Relaxed point defects in WRh (Pmma)

Each is one defect in a periodic cell, named by the atoms that it adds and removes. Nearby atoms may have rearranged, and its site needn't be the most stable one. Unless it was free, the lattice is the bulk crystal's, which may come from another functional.

One W vacancy (Rh24W23), relaxed in r2SCAN:
47
Lattice="0 8.2302 -4.8134 0 8.2302 4.8134 8.8568 0 4.8134" pbc="T T T"
W 3.298 8.23 -1.664
Rh 1.107 4.117 -0.846
Rh 1.107 6.864 -0.836
Rh 5.52 6.867 -0.831
Rh 1.107 9.597 -0.836
Rh 5.52 9.593 -0.831
Rh 1.107 12.343 -0.846
Rh 3.318 4.127 0.838
Rh 3.316 6.863 0.832
Rh 3.316 9.598 0.832
Rh 3.318 12.333 0.838
Rh 7.779 6.887 0.873
Rh 7.779 9.574 0.873
W 1.107 2.731 1.525
W 1.107 13.729 1.525
W 5.492 2.737 1.57
W 1.107 5.473 1.59
W 5.579 5.493 1.57
W 1.107 8.23 1.556
W 5.45 8.23 1.585
W 1.107 10.987 1.59
W 5.579 10.968 1.57
W 5.492 13.723 1.57
W 7.773 8.23 3.15
W 7.749 2.741 3.23
W 3.31 2.75 3.245
W 3.322 5.489 3.23
W 7.761 5.48 3.245
W 3.322 10.971 3.23
W 7.761 10.981 3.245
W 3.31 13.71 3.245
W 7.749 13.719 3.23
W 3.341 8.23 3.252
Rh 5.535 4.115 3.969
Rh 1.107 6.867 3.962
Rh 5.551 6.867 3.982
Rh 1.107 9.593 3.962
Rh 5.551 9.593 3.982
Rh 5.535 12.345 3.969
Rh 7.755 6.863 5.646
Rh 7.755 9.598 5.646
Rh 7.753 4.127 5.651
Rh 3.292 6.887 5.686
Rh 3.292 9.574 5.686
Rh 7.753 12.333 5.651
W 5.621 8.23 6.399
W 7.73 8.23 8.066

One Rh vacancy (Rh23W24), relaxed in r2SCAN:
47
Lattice="0 8.2302 -4.8134 0 8.2302 4.8134 8.8568 0 4.8134" pbc="T T T"
W 1.107 8.215 -3.229
W 3.29 8.218 -1.547
Rh 1.107 6.865 -0.85
Rh 1.107 12.339 -0.85
Rh 1.107 4.107 -0.835
Rh 5.525 6.866 -0.848
Rh 5.555 9.602 -0.843
Rh 3.327 4.111 0.841
Rh 3.317 6.863 0.833
Rh 7.744 6.862 0.841
Rh 3.305 9.602 0.797
Rh 7.752 9.602 0.846
Rh 3.317 12.34 0.833
W 5.528 2.742 1.578
W 1.107 2.759 1.585
W 1.107 5.49 1.578
W 5.535 5.487 1.571
W 1.107 8.244 1.556
W 5.543 8.232 1.578
W 1.107 10.96 1.556
W 5.543 10.972 1.578
W 1.107 13.713 1.578
W 5.535 13.717 1.571
W 7.755 2.747 3.233
W 3.331 5.491 3.23
W 7.74 5.483 3.23
W 3.316 8.226 3.233
W 3.316 10.977 3.233
W 3.331 13.713 3.23
W 7.74 13.721 3.23
W 3.29 2.756 3.266
W 7.781 8.218 3.266
W 7.781 10.986 3.266
Rh 5.525 4.108 3.965
Rh 1.107 6.867 3.978
Rh 5.546 6.866 3.965
Rh 1.107 9.602 3.969
Rh 5.516 9.602 3.971
Rh 5.546 12.338 3.965
Rh 7.753 6.863 5.646
Rh 7.766 9.602 5.61
Rh 7.753 12.34 5.646
Rh 7.744 4.111 5.654
Rh 3.327 6.862 5.654
Rh 3.319 9.602 5.66
W 5.528 8.232 6.391
W 7.755 8.226 8.046
